Relaxed structures from a DFT study of interstitial H near the interface of amorphous HfO2 on amorphous InGaZn4O7

They can include metastable forms and reference structures, such as a clean host or a free molecule. Learned potentials proposed many of the starting structures, and made any amorphous part.

A periodic cell (Ga22HHf80In22O314Zn88, charge -1), relaxed in HSE06:
527
Lattice="11 11 0 -11 11 0 0 0 26.5684" pbc="T T T"
O -6.582 8.617 0.045
O 4.39 8.59 0.188
O -0.038 7.124 0.548
O 2.938 6.447 0.611
O 2.958 17.473 0.633
O -0.076 18.14 0.567
O -1.313 20.536 0.824
In 1.469 2.519 0.854
O -4.219 8.988 0.896
O -1.273 9.504 0.891
In 1.482 13.545 0.855
Zn 0.142 21.803 1.048
Zn -3.666 7.125 1.106
O 6.737 8.996 1.08
Zn 0.162 10.81 1.051
Zn -3.699 18.114 1.101
O -4.825 5.562 1.288
Zn -8.115 8.389 1.339
O -9.095 10.002 1.286
O -4.877 16.556 1.329
Zn 2.772 8.338 1.413
Zn -5.111 12.82 1.432
Zn 5.851 12.87 1.441
O 1.265 4.481 1.455
O 1.864 9.988 1.494
In 7.985 10.614 1.529
O -5.823 11.001 1.456
O 1.296 15.508 1.472
In -3.005 10.526 1.554
O 5.202 11.009 1.565
O 7.811 12.659 1.95
Zn 4.409 16.974 1.944
O -0.152 1.599 1.981
Zn 4.35 5.979 1.988
O -0.132 12.612 2.008
Zn -7.669 11.075 2.106
Zn -0.828 7.919 2.19
Zn 3.335 11.08 2.169
Zn -0.837 19.023 2.208
O -3.182 12.457 2.255
Zn -5.457 9.222 2.482
O -8.4 12.84 2.468
O 2.627 12.879 2.481
Zn 5.415 9.056 2.55
O -5.633 14.227 2.622
O 5.317 14.339 2.562
Ga -1.719 2.434 2.675
O -2.105 4.204 2.661
Zn -4.091 4.388 2.691
O -2.123 15.137 2.684
Zn -4.115 15.379 2.715
O -2.577 7.265 2.787
O -6.732 7.828 2.762
Ga -1.701 13.381 2.75
O -2.57 18.229 2.754
O 4.029 7.739 2.872
Zn 1.421 5.135 3.221
Zn 1.475 16.217 3.227
O 3.412 5.357 3.65
O -3.922 9.988 3.558
O 3.447 16.488 3.644
Zn 0.888 1.756 3.74
O 0.108 6.521 3.671
O 7.712 10.466 3.671
Zn 0.981 12.864 3.718
O 0.117 17.512 3.719
In -7.323 14.163 3.753
In 3.717 14.232 3.777
O -0.542 20.252 3.791
O -0.737 9.18 3.933
O -6.944 10.491 3.922
O 4.063 10.564 4.003
In -1.975 5.718 4.137
H 6.055 8.668 4.114
In -1.943 16.71 4.127
Zn 7.719 8.467 4.172
O -1.157 1.867 4.405
O 1.644 3.489 4.417
Zn -2.795 8.667 4.403
Zn -5.204 11.24 4.404
Zn 5.918 11.155 4.35
O 1.717 14.552 4.439
Zn 9.512 10.854 4.471
O -1.043 12.883 4.485
Ga 3.726 18.178 4.463
O -3.936 4.891 4.618
Ga 3.552 7.001 4.63
O -3.915 15.866 4.629
O 2.175 8.364 4.694
Zn -0.862 10.951 4.723
O 2.25 19.355 4.652
Ga 0.388 7.958 4.799
Ga 0.425 19.023 4.76
O 5.023 13.077 5.024
O 1.317 11.326 5.087
O -9.528 11.406 5.097
O -6.021 13.05 5.054
Ga -8.202 10.076 5.154
Ga 2.785 10.051 5.169
Zn -4.677 14.359 5.487
Zn 6.336 14.389 5.509
O -2.775 18.208 5.625
O -2.735 7.199 5.671
O -5.932 7.446 5.668
O 4.912 7.262 5.841
Zn 0.994 4.625 5.914
O -0.996 4.932 5.861
Zn 0.98 15.668 5.933
O -1.009 15.951 5.877
Zn -1.462 3.004 6.031
Zn -4.498 6.161 6.085
O -2.075 10.449 6.136
Zn -1.459 14.052 6.096
Zn -4.494 17.124 6.085
O 2.3 6.033 6.305
O 9.078 10.703 6.324
O 6.065 10.84 6.348
O -4.953 10.87 6.38
O 2.231 16.995 6.491
O 0.043 7.908 6.596
O 0.045 18.956 6.557
Ga 1.25 1.344 6.654
Zn 5.372 8.955 6.721
Ga 1.199 12.344 6.654
Zn 4.682 12.265 6.744
O -3.238 13.429 6.743
Zn -5.653 9.02 6.784
Zn -6.324 12.283 6.81
O 7.728 13.479 6.778
O 0.395 2.925 6.932
O 3.383 9.602 6.881
O -7.611 9.694 6.88
O 0.424 13.962 6.933
O -5.641 15.486 6.908
O 5.352 15.545 6.909
Ga -3.301 11.526 6.966
Ga 7.667 11.574 7.01
In -1.56 6.545 7.325
In -1.565 17.606 7.291
Zn -0.825 9.558 7.373
O 2.862 12.171 7.422
Zn -0.76 20.6 7.352
Zn 3.72 5.325 7.47
O -8.112 12.268 7.513
Zn 3.683 16.264 7.522
Zn 1.913 7.571 7.599
O 0.17 11.253 7.726
Zn 1.846 18.486 7.69
O -10.536 11.133 7.816
O -3.379 5.542 8.008
O -3.365 16.54 7.989
O 6.35 8.348 8.353
O -4.664 8.356 8.376
In -4.395 14.662 8.424
In 6.582 14.663 8.429
Ga -8.395 10.47 8.471
Ga 2.677 10.457 8.466
O -5.697 13.021 8.527
O 5.25 13.014 8.486
Zn 0.643 3.876 8.704
O -0.318 5.57 8.732
Zn 0.644 14.904 8.714
O -0.314 16.608 8.717
O -1.595 19.411 8.742
O -1.606 8.386 8.763
O 1.495 9.057 8.835
O -3.269 11.26 8.771
O 7.653 11.287 8.807
O 2.6 4.159 8.915
O 3.487 6.888 8.858
O 3.547 17.85 8.91
O 1.572 19.958 8.933
O 2.602 15.119 8.96
Zn 3.335 13.337 9.206
Zn -7.649 13.372 9.215
Zn 4.632 8.354 9.443
Ga 0.265 11.919 9.447
Ga 0.3 0.912 9.494
Zn -6.393 8.37 9.477
In -4.284 6.466 9.62
O 4.196 10.244 9.616
O -6.815 10.257 9.608
Zn -5.27 11.525 9.639
In -4.258 17.466 9.608
Zn 5.725 11.55 9.656
O -0.293 2.574 9.812
In -3.295 9.341 9.807
In 7.707 9.352 9.796
O 2.06 11.751 9.842
O -0.297 13.587 9.808
O -8.925 11.748 9.926
O -5.64 15.913 10.04
O 5.371 15.879 10.061
In -0.05 8.937 10.28
In -0.055 19.925 10.283
O -0.847 10.864 10.4
O 10.131 10.857 10.378
Zn -2.754 12.361 10.439
O -3.619 14.138 10.412
O 7.375 14.126 10.416
In 3.306 5.503 10.452
Ga -0.73 5.926 10.46
Zn 8.241 12.356 10.464
In 3.33 16.482 10.486
Ga -0.732 16.921 10.452
O 6.061 7.995 10.849
O -2.575 6.125 10.881
O -4.948 7.987 10.873
O -2.574 17.122 10.879
O -6.907 13.114 11.049
O 4.096 13.069 11.045
O 0.515 7.127 11.072
O -4.092 10.979 11.103
O 6.901 10.978 11.129
O 0.491 18.118 11.108
Zn 5.583 14.337 11.381
Zn -5.422 14.367 11.362
O -2.07 8.868 11.492
In -7.668 10.966 11.541
In 3.334 10.969 11.54
O -2.073 19.865 11.483
Zn -2.58 4.28 11.64
Zn -2.572 15.274 11.641
O -0.581 4.559 11.71
O -0.579 15.553 11.702
Zn -0.234 2.633 11.773
Zn -0.227 13.625 11.765
O 1.603 9.801 11.945
O -9.408 9.792 11.966
O 2.3 4.609 12.088
O 3.712 6.912 12.065
O 2.301 15.591 12.098
O 3.709 17.891 12.113
Zn 2.056 7.951 12.172
Zn -1.573 10.617 12.238
Zn 9.425 10.61 12.234
Zn 2.051 18.943 12.175
O -1.915 12.598 12.292
O 9.09 12.595 12.303
Zn -8.249 13.67 12.39
Zn 2.761 13.662 12.404
Zn -2.696 18.387 12.544
Zn -2.699 7.39 12.55
Ga -5.835 7.943 12.579
Ga 5.172 7.946 12.55
O -6.288 9.729 12.603
O 4.706 9.727 12.605
Zn -4.631 10.783 12.949
O 1.022 1.839 12.973
Zn 6.362 10.784 12.966
O 1.026 12.833 12.971
Zn 0.56 5.448 13.072
Zn 0.547 16.456 13.066
O -5.85 15.02 13.177
O 5.145 15.009 13.182
O -4.457 7.031 13.434
O 6.54 7.039 13.42
O -7.269 11.937 13.455
O 3.73 11.938 13.461
O -2.818 4.102 13.566
Zn 3.481 5.105 13.632
O -2.818 15.103 13.564
Zn 3.479 16.115 13.636
Zn -9.953 10.857 13.693
Zn 1.047 10.86 13.696
O 1.393 7.12 13.784
O -4.455 12.619 13.787
O 6.545 12.623 13.797
O 1.388 18.118 13.794
O -1.452 6.662 13.89
O -0.798 9.972 13.882
Ga -2.728 13.273 13.859
Ga 8.274 13.274 13.868
O -1.452 17.661 13.884
O -0.807 20.973 13.884
Zn -4.511 5.087 13.984
Zn -4.507 16.095 13.977
Zn -0.253 8.121 14.339
O -3.834 9.595 14.295
O 7.156 9.596 14.306
Zn -0.258 19.123 14.338
O 2.954 3.196 14.398
O 2.955 14.196 14.411
O -0.071 4.268 14.639
Zn -6.925 10.264 14.616
Zn 4.071 10.257 14.618
O -0.075 15.268 14.635
O -6.487 8.206 14.747
Hf -6.192 13.238 14.675
Hf 4.807 13.237 14.688
O 4.511 8.203 14.753
O -8.813 9.728 14.907
O 2.181 9.723 14.905
Hf 1.134 2.688 14.979
Hf 1.131 13.691 14.979
O -1.697 12.532 15.185
O 9.303 12.533 15.194
Hf -1.721 5.26 15.354
O 3.098 5.752 15.45
Hf 2.577 7.711 15.433
Hf -2.256 10.329 15.38
Hf 8.74 10.333 15.382
Hf -1.722 16.262 15.351
Hf 2.575 18.716 15.432
Hf -4.492 7.85 15.534
Hf 6.503 7.852 15.531
O 3.1 16.758 15.454
O -3.733 5.897 15.62
O -10.028 11.855 15.593
O 0.976 11.858 15.596
O -3.735 16.9 15.612
O -6.226 11.696 16.02
O 4.769 11.69 16.026
O -5.906 14.766 16.045
O 5.1 14.77 16.049
O -2.526 8.351 16.116
O -2.525 19.349 16.109
O -2.807 3.767 16.244
O 0.644 7.944 16.165
O -2.807 14.768 16.238
O 0.641 18.965 16.167
O -0.748 9.999 16.622
O -3.461 11.465 16.554
O 7.533 11.471 16.553
O -0.761 21.007 16.634
O 1.828 3.304 16.805
O 1.815 14.312 16.806
Hf -9.7 10.274 16.864
Hf 1.307 10.277 16.869
O -5.609 6.576 17.023
O 5.389 6.569 17.024
O -5.125 9.108 17.015
O 5.88 9.103 17.02
Hf 3.384 4.619 17.127
O -1.182 6.03 17.136
Hf 3.375 15.624 17.128
O -1.175 17.033 17.129
O -8.105 8.765 17.204
O 2.9 8.765 17.202
Hf -2.271 13.074 17.226
Hf 8.726 13.072 17.237
Hf -4.407 4.718 17.379
Hf -4.405 15.716 17.378
Hf -0.904 8.04 17.468
Hf -0.913 19.041 17.467
Hf -5.153 11.075 17.669
Hf 5.848 11.073 17.671
O -0.749 3.51 18.058
O -9.062 11.694 18.075
O 1.935 11.702 18.079
O -0.759 14.514 18.063
Hf -6.525 7.931 18.188
Hf 4.479 7.926 18.191
O -0.848 1.038 18.302
O 2.981 6.22 18.317
O -0.854 12.034 18.295
O -3.763 13.853 18.329
O 7.244 13.869 18.343
O 2.973 17.221 18.316
Hf 0.908 2.298 18.512
Hf 0.898 13.305 18.513
O -6.116 15.258 18.504
O 4.88 15.266 18.499
O 0.322 9.397 18.648
O -3.317 16.794 18.737
O 0.311 20.397 18.656
O -3.32 5.816 18.752
O -2.253 8.665 18.918
O -2.264 19.663 18.911
O -6.267 9.881 18.969
O 4.726 9.88 18.966
O -3.51 11.286 19.014
O 7.501 11.295 19.011
O 2.324 3.794 19.202
Hf -1.447 5.088 19.187
O -5.92 12.485 19.212
O 5.083 12.484 19.205
O 2.316 14.797 19.199
Hf -1.45 16.1 19.192
O 0.312 6.865 19.336
O 0.3 17.86 19.342
Hf -1.645 10.605 19.573
Hf 9.364 10.598 19.571
O -5.369 7.421 19.832
O 5.645 7.441 19.843
Hf 1.854 5.675 20.072
Hf -6.818 14.219 20.092
Hf 4.181 14.224 20.084
Hf 1.847 16.674 20.078
Hf -3.339 7.667 20.28
Hf 7.665 7.711 20.319
Hf -3.796 12.985 20.316
Hf 7.208 12.979 20.331
O -2.343 3.622 20.38
Hf 1.063 8.76 20.372
O -2.352 14.632 20.375
Hf 1.067 19.761 20.374
O 0.648 1.983 20.517
Hf 4.34 10.97 20.549
O 0.622 12.997 20.518
O 2.76 7.568 20.614
O -8.6 10.295 20.576
O 2.386 10.305 20.576
Hf -6.643 10.964 20.562
O 2.758 18.56 20.615
O -0.046 4.665 20.713
O -0.06 15.672 20.731
O -2.018 12.125 20.843
O 8.989 12.113 20.849
O -2.006 6.392 20.918
O -2.024 17.404 20.938
O -0.127 10.336 21.051
O -5.109 14.407 21.11
O 5.889 14.412 21.1
O -0.113 21.334 21.064
O 3.561 4.982 21.188
O -7.666 12.652 21.198
O 3.321 12.664 21.171
O 3.548 15.97 21.189
O -2.644 9.51 21.284
O 8.371 9.5 21.27
O -4.837 11.516 21.424
O 6.146 11.504 21.42
Hf -0.966 2.723 21.556
Hf -0.994 13.739 21.572
Hf -6.31 7.389 21.669
Hf 4.687 7.394 21.671
Hf 1.573 11.716 21.839
O -6.267 9.438 21.89
O 4.679 9.453 21.902
Hf -9.413 11.692 21.86
O -4.275 7.969 22.141
O -0.042 7.976 22.064
O -0.045 18.994 22.074
O 6.691 8.022 22.181
O 1.399 5.941 22.302
O 1.395 16.945 22.315
Hf -0.776 5.884 22.448
Hf -0.777 16.897 22.468
O -5.265 5.884 22.623
O 5.758 5.894 22.62
Hf -4.365 10.025 22.684
O -3.144 13.547 22.657
O 7.816 13.519 22.652
Hf 9.858 9.865 22.839
Hf 6.529 10.066 22.761
O -0.162 1.155 22.933
Hf -1.088 9.857 22.858
O 1.731 3.259 22.97
O -9.316 9.723 23.035
O 1.582 9.723 23.015
O -0.154 12.157 22.951
O 1.727 14.24 22.968
Hf -4.463 15.075 22.968
Hf 6.529 15.072 22.96
Hf 2.946 4.684 23.135
Hf 2.934 15.675 23.137
O -0.709 3.938 23.174
O -0.702 14.951 23.195
O -2.724 5.493 23.419
O 3.565 7.279 23.355
O 3.557 18.278 23.358
Hf 1.535 7.699 23.468
O -2.696 10.892 23.538
O 8.257 10.894 23.524
O -2.726 16.5 23.453
Hf 1.525 18.72 23.476
O -6.383 14.5 23.628
O 4.611 14.487 23.625
O -2.148 8.273 23.784
O -8.667 12.004 23.811
O 2.387 11.972 23.774
O -2.185 19.285 23.793
Hf -3.875 7.082 24.087
Hf -3.897 18.089 24.092
O -5.255 11.625 24.227
O 5.696 11.583 24.202
Hf 0.543 2.451 24.489
O -0.039 6.728 24.482
O -4.889 8.912 24.464
O 5.995 8.876 24.539
Hf 0.531 13.477 24.502
O -0.059 17.727 24.484
Hf -3.241 12.507 24.63
Hf 7.746 12.504 24.635
O -0.211 20.662 24.712
O 2.441 5.706 24.832
O -0.22 9.68 24.766
Hf 4.058 12.881 24.841
Zn -1.862 4.128 24.87
Hf -6.943 12.899 24.851
O 7.182 14.577 24.945
Zn -1.865 15.144 24.889
O 2.439 16.669 24.853
Hf -9.146 10.424 25.049
Hf 1.834 10.442 25.002
O -3.827 14.576 24.957
O -1.47 2.089 25.078
O -1.459 13.119 25.101
O -5.393 6.116 25.223
O 5.591 6.112 25.24
O 2.172 8.431 25.274
O 2.13 19.384 25.299
Hf -7.093 7.135 25.445
Hf 3.913 7.169 25.47
O 2.398 2.923 25.602
O 2.398 13.897 25.591
O -0.023 4.102 25.712
Hf -1.15 8.104 25.653
O -7.308 11.035 25.725
O -0.01 15.121 25.742
Hf -1.163 19.126 25.655
O 3.663 11.03 25.786
O -2.809 7.008 25.906
O -2.847 18.057 25.92
O 0.808 0.898 26.032
Hf -5.412 10.196 26.024
O 0.818 11.897 26.045
Hf 5.53 10.167 26.112
O 7.293 11.266 26.209
Zn 5.931 15.407 26.246
O -3.676 11.373 26.278
O 5.125 13.603 26.346
Zn -5.102 15.41 26.258
Hf 1.079 5.635 26.381
O -5.898 13.618 26.375
Hf 1.071 16.674 26.405
